Relaxed surfaces of Ag2Ge13O24 (P21/c)

Miller indices refer to the conventional cell with roughly a = 34.9 Å, b = 4.4 Å, c = 5.3 Å, beta = 92.0°. A slab's termination, or an adsorbate's site, needn't be the most stable one. Unless it was free, the lattice is the bulk crystal's, which may come from another functional.

A (010) slab (12 Ag, 78 Ge and 144 O atoms), relaxed in r2SCAN with the first 82 atoms held:
234
Lattice="5.3055 0 0 -1.3176 34.8787 0 0 0 27.6855" pbc="T T F"
O 2.595 22.125 11.423
Ag -0.015 18.036 11.61
Ag 2.638 18.036 11.664
O 0.068 1.666 11.88
O 1.64 4.069 11.88
O 3.213 6.472 11.881
O 4.785 8.875 11.879
O 1.059 11.284 11.875
O 2.644 13.713 11.926
O -0.058 22.125 11.852
O 1.503 24.533 11.874
O 3.073 26.932 11.88
O -0.661 29.335 11.879
O 0.912 31.738 11.879
O 2.484 34.141 11.88
Ge 0 0 12.74
Ge 1.573 2.401 12.74
Ge 3.146 4.802 12.739
Ge 4.719 7.203 12.74
Ge 0.986 9.605 12.736
Ge 4.234 14.425 12.72
Ge 1.421 22.876 12.727
Ge 3.002 25.274 12.744
Ge -0.731 27.676 12.74
Ge 0.842 30.077 12.741
Ge 2.415 32.478 12.74
Ge 2.567 12.003 12.753
Ge -0.246 20.453 12.76
O 1.504 0.737 13.601
O 3.076 3.14 13.601
O 4.649 5.543 13.601
O 0.915 7.947 13.601
O 2.485 10.346 13.606
O 4.046 12.754 13.628
O 1.344 21.165 13.555
O 2.929 23.595 13.606
O -0.798 26.003 13.601
O 0.775 28.407 13.599
O 2.348 30.81 13.6
O 3.92 33.213 13.6
Ag 1.35 16.843 13.816
Ag 4.003 16.843 13.87
O 4.157 0.737 14.085
O 0.423 3.14 14.085
O 1.996 5.543 14.084
O 3.568 7.947 14.085
O -0.168 10.346 14.079
O 1.393 12.754 14.057
O 3.997 21.165 14.131
O 0.276 23.595 14.08
O 1.855 26.003 14.085
O 3.428 28.407 14.086
O -0.305 30.81 14.086
O 1.267 33.213 14.085
Ge 2.653 0 14.945
Ge 4.226 2.401 14.946
Ge 0.493 4.802 14.946
Ge 2.066 7.203 14.945
Ge 3.639 9.605 14.949
Ge -0.086 12.003 14.932
Ge 2.406 20.453 14.925
Ge 0.349 25.274 14.941
Ge 1.922 27.676 14.946
Ge 3.495 30.077 14.945
Ge -0.238 32.478 14.945
Ge 1.582 14.425 14.966
Ge 4.074 22.876 14.958
O 2.721 1.666 15.805
O 4.293 4.069 15.805
O 0.56 6.472 15.805
O 2.133 8.875 15.806
O 3.712 11.284 15.811
O -0.009 13.713 15.76
O 2.595 22.125 15.834
O 4.155 24.533 15.811
O 0.42 26.932 15.806
O 1.992 29.335 15.806
O 3.564 31.738 15.806
O -0.169 34.141 15.806
Ag -0.015 18.036 16.021
Ag 2.638 18.036 16.075
O -0.058 22.125 16.262
O 3.271 12.147 6.802
Ge -0.385 12.79 7.242
O 0.144 22.27 7.306
O 1.767 24.545 7.345
O 0.248 1.491 7.364
O 1.803 3.868 7.362
O 3.356 6.242 7.364
O 4.904 8.605 7.359
O 3.323 26.87 7.369
O -0.435 29.239 7.368
O 1.121 31.613 7.367
O 2.679 33.99 7.365
O 0.904 11.101 7.494
Ge -0.107 20.691 8.148
Ge 5.215 0.017 8.341
Ge 1.467 2.395 8.339
Ge 3.022 4.768 8.339
Ge 4.572 7.134 8.348
Ge 2.484 11.781 8.327
Ge 1.385 23.087 8.312
Ge -0.776 27.767 8.348
Ge 0.779 30.14 8.345
Ge 2.338 32.517 8.343
Ge 0.767 9.504 8.378
Ge 2.978 25.402 8.355
Ag 4.186 18.344 8.629
O 2.516 10.114 9.046
O 4.127 12.553 9.045
O 1.548 21.243 8.969
O 1.613 0.652 9.121
O 3.179 3.04 9.12
O 4.741 5.424 9.123
O 0.977 7.801 9.133
O 3.058 23.612 9.126
O -0.663 25.984 9.135
O 0.901 28.366 9.13
O 2.467 30.752 9.126
O 4.034 33.141 9.124
Ag 1.5 17.261 9.247
O 1.452 12.689 9.557
O 4.197 0.696 9.713
O 0.459 3.087 9.713
O 2.023 5.477 9.713
O 3.584 7.867 9.718
O -0.174 10.24 9.745
O 4.128 21.243 9.678
O 0.344 23.632 9.713
O 1.913 26.018 9.719
O 3.482 28.402 9.718
O -0.256 30.792 9.716
O 1.312 33.183 9.714
Ag 4.026 16.127 10.052
Ge 2.501 20.496 10.383
Ge 4.217 2.387 10.538
Ge 0.479 4.778 10.541
Ge 2.046 7.166 10.54
Ge -0.113 12.007 10.489
Ge 1.644 14.44 10.477
Ge 4.08 22.894 10.539
Ge 0.355 25.298 10.548
Ge 1.927 27.692 10.543
Ge 3.497 30.086 10.54
Ge -0.239 32.48 10.539
Ge 1.33 34.874 10.538
Ge 3.609 9.565 10.562
O -0.012 13.698 11.26
O 2.716 1.663 11.391
O 4.285 4.06 11.391
O 0.549 6.455 11.395
O 2.111 8.858 11.384
O 3.668 11.277 11.351
O 4.16 24.55 11.403
O 0.425 26.951 11.401
O 1.996 29.348 11.397
O 3.565 31.745 11.394
O -0.171 34.143 11.392
O 0.063 1.663 16.295
O 1.632 4.06 16.294
O 3.202 6.455 16.29
O 4.764 8.858 16.301
O 1.015 11.277 16.334
O 1.507 24.55 16.283
O 3.078 26.951 16.284
O -0.657 29.348 16.288
O 0.912 31.745 16.291
O 2.482 34.143 16.293
O 2.641 13.698 16.425
Ge 1.564 2.387 17.147
Ge 3.132 4.778 17.144
Ge 4.699 7.166 17.146
Ge 0.956 9.565 17.124
Ge 1.427 22.894 17.147
Ge 3.007 25.298 17.138
Ge -0.725 27.692 17.142
Ge 0.844 30.086 17.145
Ge 2.413 32.48 17.146
Ge 3.983 34.874 17.147
Ge 2.54 12.007 17.197
Ge 4.296 14.44 17.208
Ge -0.152 20.496 17.302
Ag 1.374 16.127 17.634
O 2.479 10.24 17.94
O 1.545 0.696 17.972
O 3.112 3.087 17.972
O 4.676 5.477 17.973
O 0.931 7.867 17.967
O 1.476 21.243 18.007
O 2.997 23.632 17.972
O -0.74 26.018 17.967
O 0.83 28.402 17.968
O 2.397 30.792 17.97
O 3.965 33.183 17.971
O 4.104 12.689 18.129
Ag 4.153 17.261 18.439
O 4.266 0.652 18.564
O 0.526 3.04 18.566
O 2.088 5.424 18.562
O 3.63 7.801 18.552
O -0.136 10.114 18.639
O 1.474 12.553 18.64
O 0.405 23.612 18.56
O 1.99 25.984 18.55
O 3.553 28.366 18.556
O -0.186 30.752 18.559
O 1.381 33.141 18.562
O 4.201 21.243 18.717
Ag 1.533 18.344 19.056
Ge 2.562 0.017 19.345
Ge 4.119 2.395 19.346
Ge 0.369 4.768 19.347
Ge 1.92 7.134 19.338
Ge 3.419 9.504 19.308
Ge 0.326 25.402 19.33
Ge 1.877 27.767 19.337
Ge 3.432 30.14 19.34
Ge -0.315 32.517 19.343
Ge -0.169 11.781 19.359
Ge 4.038 23.087 19.373
Ge 2.545 20.691 19.537
O 3.557 11.101 20.192
O 2.9 1.491 20.322
O 4.456 3.868 20.323
O 0.704 6.242 20.321
O 2.252 8.605 20.327
O -0.886 24.545 20.341
O 0.67 26.87 20.317
O 2.218 29.239 20.318
O 3.774 31.613 20.319
O 0.026 33.99 20.32
Ge 2.268 12.79 20.444
O 2.797 22.27 20.379
O 0.618 12.147 20.883

A (31-1) slab (16 Ag, 104 Ge and 192 O atoms), relaxed in r2SCAN with the first 186 atoms held:
312
Lattice="6.8993 0 0 -2.5723 36.1057 0 0 0 30.5051" pbc="T T F"
Ge 4.534 21.467 11.437
O 1.884 8.534 11.486
Ge 1.058 21.475 11.467
O -1.517 30.688 11.537
O -0.32 9.535 11.639
O -0.635 22.26 11.645
O 0.607 1.132 11.715
Ge 1.386 10.319 11.743
Ge 4.841 10.317 11.738
O 3.095 11.109 11.832
O 4.098 23.294 11.796
Ge 2.361 24.084 11.845
Ge -1.105 24.089 11.865
O -0.308 33.269 11.887
O 0.891 12.124 11.995
O 0.616 24.858 11.958
O 1.815 3.713 12.065
Ge -0.854 12.898 12.107
Ge 2.613 12.893 12.087
O -1.587 25.873 12.121
O 4.309 13.689 12.156
Ge 0.122 26.663 12.209
Ge 3.566 26.665 12.215
O 0.901 35.85 12.237
O 2.143 14.723 12.308
O 1.828 27.447 12.314
O 3.024 6.294 12.415
Ge 0.45 15.507 12.486
Ge 3.873 15.515 12.516
O -0.376 28.449 12.466
O 4.682 2.326 12.587
Ag -0.464 18.033 12.572
Ge 1.329 29.244 12.562
Ge 4.778 29.244 12.562
O 3.036 30.029 12.665
O 4.234 8.876 12.765
O 0.832 31.031 12.816
O 5.891 4.907 12.937
O 1.773 22.583 12.855
Ge -0.912 31.824 12.914
Ge 2.539 31.823 12.913
O 4.246 32.61 13.014
O 5.437 11.454 13.118
Ag 3.977 19.398 13.059
O 2.959 25.202 13.244
O 2.042 33.611 13.166
O 0.2 7.489 13.287
Ge 0.298 34.403 13.264
Ge 3.748 34.403 13.264
O -1.445 35.191 13.364
O 5.823 0.087 13.515
O -0.276 14.042 13.476
Ge 0.63 0.877 13.614
Ge 4.08 0.877 13.614
O 1.411 10.07 13.636
O 4.177 27.789 13.593
O 2.337 1.666 13.713
O -1.036 23.817 13.753
O 0.133 2.668 13.865
O -1.512 30.37 13.942
Ge 1.84 3.456 13.965
Ge 5.289 3.456 13.965
O 2.628 12.657 13.985
O 3.546 4.248 14.063
O 0.15 26.405 14.11
O 1.342 5.249 14.214
Ag 1.611 18.461 14.17
Ge -0.4 6.035 14.315
Ge 3.049 6.035 14.316
O -0.303 32.952 14.292
O 4.755 6.828 14.413
O 3.814 15.276 14.374
O 1.354 28.983 14.464
O 2.551 7.83 14.564
O 0.905 35.533 14.642
Ge 0.809 8.615 14.667
Ge 4.259 8.615 14.666
Ag -0.848 19.826 14.657
Ge 1.714 22.344 14.713
Ge 5.138 22.352 14.743
O 5.964 9.41 14.763
O 2.563 31.565 14.813
O 3.76 10.412 14.915
O 3.445 23.136 14.921
O 4.686 2.009 14.992
Ge 2.021 11.194 15.014
Ge 5.466 11.196 15.02
O 0.275 11.986 15.108
O 1.278 24.17 15.072
Ge -0.458 24.961 15.122
Ge 2.975 24.966 15.141
O 4.696 25.735 15.234
O 3.772 34.146 15.163
O 5.895 4.59 15.342
O 4.971 13.001 15.271
Ge -0.207 13.77 15.364
Ge 3.226 13.775 15.383
O 1.49 14.565 15.433
O 2.493 26.75 15.397
O 0.654 0.621 15.513
Ge 0.747 27.542 15.491
Ge 4.202 27.54 15.485
O -0.677 15.599 15.584
O -0.992 28.324 15.59
O 0.205 7.171 15.692
O 3.703 29.325 15.742
Ge 1.054 16.392 15.792
Ge 4.53 16.384 15.762
Ag 3.616 18.91 15.848
Ge -1.491 30.121 15.839
Ge 1.959 30.121 15.838
O 1.863 3.203 15.863
O 0.217 30.905 15.941
O 1.414 9.752 16.041
O -1.046 23.46 16.131
O -1.987 31.907 16.092
O 3.071 5.784 16.213
Ge -0.281 32.7 16.189
Ge 3.168 32.7 16.19
Ag 1.157 20.275 16.335
O 1.426 33.487 16.291
O 2.618 12.33 16.395
O -0.778 34.488 16.442
O 0.14 26.079 16.52
Ge 0.928 35.28 16.54
Ge 4.378 35.28 16.54
O 4.28 8.366 16.563
O 2.635 36.068 16.64
O 3.004 0.964 16.792
O 3.804 14.918 16.752
Ge 1.26 1.753 16.891
Ge 4.71 1.753 16.891
O 5.491 10.947 16.912
O 1.357 28.666 16.869
O 6.417 2.543 16.99
O 3.044 24.694 17.029
O 4.213 3.545 17.141
Ge 2.47 4.333 17.241
Ge 5.919 4.333 17.241
O 2.568 31.247 17.218
O 0.726 5.124 17.339
O -0.191 13.534 17.261
Ag -1.209 19.337 17.446
O 4.23 27.282 17.387
O 5.422 6.126 17.491
Ge 0.229 6.912 17.593
Ge 3.68 6.912 17.592
O 3.776 33.828 17.568
O 1.936 7.705 17.689
O 0.995 16.152 17.65
O -1.466 29.86 17.74
O -0.268 8.707 17.84
O 0.658 0.304 17.918
Ge 1.439 9.491 17.943
Ge 4.889 9.491 17.943
Ag 3.232 20.703 17.933
O 3.145 10.287 18.039
Ge -1.105 23.22 17.989
Ge 2.318 23.228 18.02
O -0.256 32.442 18.09
O 0.94 11.289 18.191
O 0.625 24.013 18.198
O 1.867 2.885 18.268
Ge -0.798 12.071 18.29
Ge 2.646 12.072 18.296
O -1.541 25.047 18.349
O 4.355 12.863 18.384
Ge 0.155 25.843 18.418
Ge 3.622 25.838 18.398
O 0.953 35.023 18.44
O 2.152 13.878 18.547
O 1.877 26.611 18.511
O 3.076 5.466 18.618
Ge 3.873 14.646 18.64
Ge 0.407 14.651 18.66
O 5.57 15.442 18.709
O -0.327 27.626 18.674
O 4.734 1.498 18.79
Ge 1.382 28.417 18.762
Ge 4.827 28.418 18.768
O 3.403 16.476 18.86
O 3.088 29.2 18.866
O 4.285 8.047 18.968
Ge 1.71 17.261 19.038
O 0.884 30.202 19.019
Ge 5.134 17.269 19.068
O 5.1 21.971 7.209
Ge -0.059 21.031 7.394
O -0.96 24.742 7.559
O 2.388 21.909 7.707
O 0.208 27.332 7.879
Ge 3.851 20.894 8.074
O 1.381 29.885 8.244
O 0.165 22.519 8.531
Ge -1.559 23.381 8.544
O 3.557 24.136 8.533
O 2.564 32.448 8.599
Ge 1.842 23.277 8.67
O 1.415 25.065 8.663
Ge -0.387 25.924 8.78
Ag 3.145 18.634 8.869
O 4.704 26.688 8.895
O 3.758 35.013 8.949
Ge 3.063 25.836 9.045
O 2.581 27.622 9.026
Ge 0.783 28.466 9.141
O -1.028 29.243 9.25
O 0.632 1.477 9.294
Ge 4.22 28.408 9.402
O 3.758 30.194 9.381
Ge 1.962 31.025 9.495
O 1.834 4.053 9.646
O 4.519 21.873 9.569
O 0.159 31.81 9.604
Ag -0.69 18.957 9.676
Ge -1.493 30.971 9.75
O -1.951 32.762 9.735
Ge 3.154 33.589 9.846
Ag 1.257 16.889 9.941
O 3.034 6.625 9.985
O -1.054 24.393 10.011
O 1.355 34.382 9.953
Ge -0.299 33.542 10.098
O -0.753 35.334 10.085
Ge 0.024 0.052 10.192
O 5.125 0.851 10.294
O 0.158 26.938 10.309
Ge 3.472 0.008 10.446
O 3.018 1.803 10.439
O 4.245 9.229 10.386
Ge 1.226 2.623 10.538
O 1.858 22.951 10.46
O 6.33 3.424 10.643
O 1.346 29.512 10.668
Ge 4.674 2.582 10.794
O 4.225 4.38 10.786
O 5.474 11.771 10.792
O 2.996 25.549 10.833
Ge 2.43 5.197 10.893
O 0.636 6.002 10.997
Ag 4.183 17.483 11.014
O 2.542 32.089 11.022
Ge 5.884 5.154 11.143
O 5.432 6.953 11.135
Ge 3.655 7.764 11.215
O -0.26 14.491 11.16
O 4.191 28.12 11.187
Ag 1.806 19.088 11.346
O 3.743 34.665 11.372
Ge 0.19 7.73 11.519
Ge 2.579 31.005 18.986
O 5.926 4.071 19.131
Ag 0.926 19.752 19.21
O 5.478 10.615 19.315
O 3.039 24.272 19.321
Ge -0.888 30.974 19.291
O 4.235 31.784 19.369
Ge 3.783 33.584 19.363
O 0.229 6.647 19.481
O 2.132 32.734 19.507
Ag -1.451 21.078 19.597
Ge 0.339 33.542 19.613
Ge 0.667 0.051 19.712
O -0.229 13.186 19.67
O 4.193 26.975 19.71
O -1.456 34.358 19.718
O 1.428 9.223 19.833
O 3.338 35.314 19.862
Ge 4.115 0.013 19.969
O 0.912 15.775 20.027
O 2.324 0.83 20.066
Ge 1.87 2.627 20.061
O -1.477 29.51 20.117
O 0.217 1.781 20.21
O 2.622 11.799 20.185
Ge 5.318 2.585 20.314
O 3.524 3.405 20.419
Ge 3.07 5.201 20.409
O 3.827 14.369 20.529
O -0.265 32.114 20.52
O 1.417 4.357 20.553
Ge 6.517 5.157 20.658
Ag 3.302 19.629 20.671
O 4.724 5.978 20.768
Ge 4.267 7.772 20.757
O 2.615 6.93 20.902
O 5.07 16.939 20.896
O 0.936 34.686 20.858
Ge 0.812 7.724 21.01
O 5.917 8.547 21.12
Ge 5.455 10.339 21.104
O 4.712 1.158 21.21
O 3.805 9.498 21.254
Ge 1.995 10.287 21.361
O 0.198 11.115 21.471
Ge -0.28 12.907 21.462
O 5.914 3.73 21.554
O 4.98 12.061 21.607
Ge 3.167 12.845 21.712
O 1.361 13.675 21.819
Ge 0.885 15.466 21.801
O 0.212 6.296 21.904
O -0.763 14.626 21.992
O 2.546 16.206 22.049
Ge 4.314 15.401 22.062
O 1.401 8.861 22.257
Ge 5.54 18.003 22.43
O 0.42 17.096 22.511
O 2.577 11.422 22.61
Ge 2.163 17.902 22.741
O 3.737 13.979 22.967
O 4.724 16.646 23.304

A (010) slab (12 Ag, 78 Ge and 144 O atoms), relaxed in r2SCAN with the first 92 atoms held:
234
Lattice="5.3055 0 0 -1.3176 34.8787 0 0 0 27.444" pbc="T T F"
O -0.009 13.713 11.349
O 2.721 1.666 11.395
O 4.293 4.069 11.395
O 0.56 6.472 11.394
O 2.133 8.875 11.396
O 3.712 11.284 11.4
O 2.595 22.125 11.423
O 4.155 24.533 11.401
O 0.42 26.932 11.395
O 1.992 29.335 11.396
O 3.564 31.738 11.396
O -0.169 34.141 11.395
Ag -0.015 18.036 11.61
Ag 2.638 18.036 11.664
O 0.068 1.666 11.88
O 1.64 4.069 11.88
O 3.213 6.472 11.881
O 4.785 8.875 11.879
O 1.059 11.284 11.875
O 2.644 13.713 11.926
O -0.058 22.125 11.852
O 1.503 24.533 11.874
O 3.073 26.932 11.88
O -0.661 29.335 11.879
O 0.912 31.738 11.879
O 2.484 34.141 11.88
Ge 0 0 12.74
Ge 1.573 2.401 12.74
Ge 3.146 4.802 12.739
Ge 4.719 7.203 12.74
Ge 0.986 9.605 12.736
Ge 4.234 14.425 12.72
Ge 1.421 22.876 12.727
Ge 3.002 25.274 12.744
Ge -0.731 27.676 12.74
Ge 0.842 30.077 12.741
Ge 2.415 32.478 12.74
Ge 2.567 12.003 12.753
Ge -0.246 20.453 12.76
O 1.504 0.737 13.601
O 3.076 3.14 13.601
O 4.649 5.543 13.601
O 0.915 7.947 13.601
O 2.485 10.346 13.606
O 4.046 12.754 13.628
O 1.344 21.165 13.555
O 2.929 23.595 13.606
O -0.798 26.003 13.601
O 0.775 28.407 13.599
O 2.348 30.81 13.6
O 3.92 33.213 13.6
Ag 1.35 16.843 13.816
Ag 4.003 16.843 13.87
O 4.157 0.737 14.085
O 0.423 3.14 14.085
O 1.996 5.543 14.084
O 3.568 7.947 14.085
O -0.168 10.346 14.079
O 1.393 12.754 14.057
O 3.997 21.165 14.131
O 0.276 23.595 14.08
O 1.855 26.003 14.085
O 3.428 28.407 14.086
O -0.305 30.81 14.086
O 1.267 33.213 14.085
Ge 2.653 0 14.945
Ge 4.226 2.401 14.946
Ge 0.493 4.802 14.946
Ge 2.066 7.203 14.945
Ge 3.639 9.605 14.949
Ge -0.086 12.003 14.932
Ge 2.406 20.453 14.925
Ge 0.349 25.274 14.941
Ge 1.922 27.676 14.946
Ge 3.495 30.077 14.945
Ge -0.238 32.478 14.945
Ge 1.582 14.425 14.966
Ge 4.074 22.876 14.958
O 2.721 1.666 15.805
O 4.293 4.069 15.805
O 0.56 6.472 15.805
O 2.133 8.875 15.806
O 3.712 11.284 15.811
O -0.009 13.713 15.76
O 2.595 22.125 15.834
O 4.155 24.533 15.811
O 0.42 26.932 15.806
O 1.992 29.335 15.806
O 3.564 31.738 15.806
O -0.169 34.141 15.806
Ag -0.015 18.036 16.021
Ag 2.638 18.036 16.075
O 3.259 12.241 6.842
Ge -0.4 12.874 7.296
Ag 2.606 17.47 7.284
O 0.135 22.371 7.278
O 1.796 24.582 7.333
O 0.254 1.501 7.366
O 1.811 3.879 7.364
O 3.365 6.257 7.365
O 4.908 8.629 7.365
O 3.342 26.89 7.366
O -0.424 29.255 7.367
O 1.129 31.625 7.368
O 2.685 34.001 7.368
O 0.914 11.132 7.517
Ag -0.044 18.264 7.724
Ge -0.095 20.774 8.069
Ge 5.219 0.026 8.344
Ge 1.472 2.405 8.342
Ge 3.029 4.781 8.34
Ge 4.579 7.151 8.348
Ge 1.399 23.133 8.298
Ge -0.762 27.782 8.349
Ge 0.787 30.151 8.347
Ge 2.343 32.526 8.346
Ge 0.77 9.527 8.384
Ge 2.478 11.81 8.351
Ge 3.002 25.422 8.357
O 1.563 21.3 8.912
O 1.614 0.659 9.126
O 3.181 3.051 9.125
O 4.746 5.438 9.126
O 0.985 7.824 9.137
O 2.527 10.145 9.069
O 4.117 12.584 9.094
O 3.07 23.625 9.12
O -0.652 25.987 9.133
O 0.904 28.369 9.13
O 2.468 30.755 9.129
O 4.034 33.146 9.128
Ag 1.267 16.677 9.506
O 1.437 12.705 9.6
Ag 3.936 16.745 9.573
O 4.137 21.231 9.645
O 4.198 0.703 9.714
O 0.461 3.097 9.713
O 2.028 5.49 9.711
O 3.59 7.883 9.717
O 0.353 23.635 9.712
O 1.919 26.018 9.716
O 3.485 28.403 9.717
O -0.255 30.794 9.716
O 1.312 33.187 9.715
O -0.17 10.261 9.753
Ge 2.489 20.518 10.332
Ge 2.649 -0.003 10.541
Ge 4.22 2.394 10.541
Ge 0.485 4.789 10.542
Ge 2.055 7.18 10.541
Ge -0.117 12.02 10.52
Ge 1.606 14.41 10.529
Ge 4.084 22.887 10.53
Ge 1.927 27.682 10.543
Ge 3.495 30.08 10.542
Ge -0.24 32.478 10.541
Ge 3.622 9.577 10.568
Ge 0.354 25.288 10.551
O 0.063 1.662 16.294
O 1.631 4.059 16.294
O 3.201 6.453 16.29
O 4.762 8.855 16.301
O 1.013 11.272 16.333
O -0.046 22.155 16.316
O 1.511 24.55 16.289
O 3.08 26.955 16.281
O -0.657 29.35 16.286
O 0.912 31.747 16.289
O 2.482 34.144 16.291
O 2.642 13.691 16.425
Ge 1.563 2.385 17.147
Ge 3.131 4.775 17.144
Ge 4.697 7.162 17.146
Ge 0.955 9.556 17.125
Ge 3.009 25.298 17.139
Ge -0.724 27.69 17.142
Ge 0.844 30.084 17.144
Ge 2.413 32.478 17.145
Ge 3.982 34.872 17.146
Ge 2.53 11.996 17.198
Ge 4.268 14.391 17.214
Ge 1.447 22.892 17.187
Ge -0.149 20.537 17.365
O 2.476 10.231 17.94
O 1.543 0.695 17.971
O 3.111 3.085 17.971
O 4.675 5.473 17.972
O 0.93 7.86 17.966
O 1.498 21.231 18.034
O 3.015 23.638 17.977
O -0.736 26.024 17.965
O 0.83 28.408 17.966
O 2.396 30.795 17.968
O 3.963 33.184 17.97
O 4.098 12.658 18.126
Ag 4.013 16.892 18.183
Ag 1.366 17.742 18.488
O 1.996 25.997 18.549
O 4.264 0.652 18.563
O 0.525 3.038 18.565
O 2.087 5.419 18.563
O 3.628 7.794 18.552
O -0.137 10.1 18.642
O 1.468 12.536 18.644
O 0.423 23.63 18.589
O 3.556 28.375 18.553
O -0.186 30.757 18.556
O 1.38 33.143 18.559
O 4.23 21.268 18.796
Ge 2.559 0.013 19.343
Ge 4.117 2.39 19.345
Ge 0.366 4.762 19.347
Ge 1.916 7.126 19.339
Ge 3.417 9.493 19.309
Ge 0.331 25.405 19.335
Ge 1.881 27.767 19.335
Ge 3.432 30.139 19.338
Ge -0.317 32.514 19.341
Ge -0.168 11.764 19.366
Ge 4.037 23.1 19.408
Ge 2.551 20.687 19.653
O 3.556 11.087 20.197
O 2.897 1.487 20.32
O 4.452 3.863 20.323
O 0.7 6.235 20.321
O 2.248 8.596 20.327
O -0.889 24.577 20.349
O 0.674 26.88 20.316
O 2.218 29.243 20.315
O 3.772 31.614 20.316
O 0.024 33.989 20.318
Ge 2.266 12.777 20.447
O 2.781 22.329 20.408
O 0.618 12.134 20.889
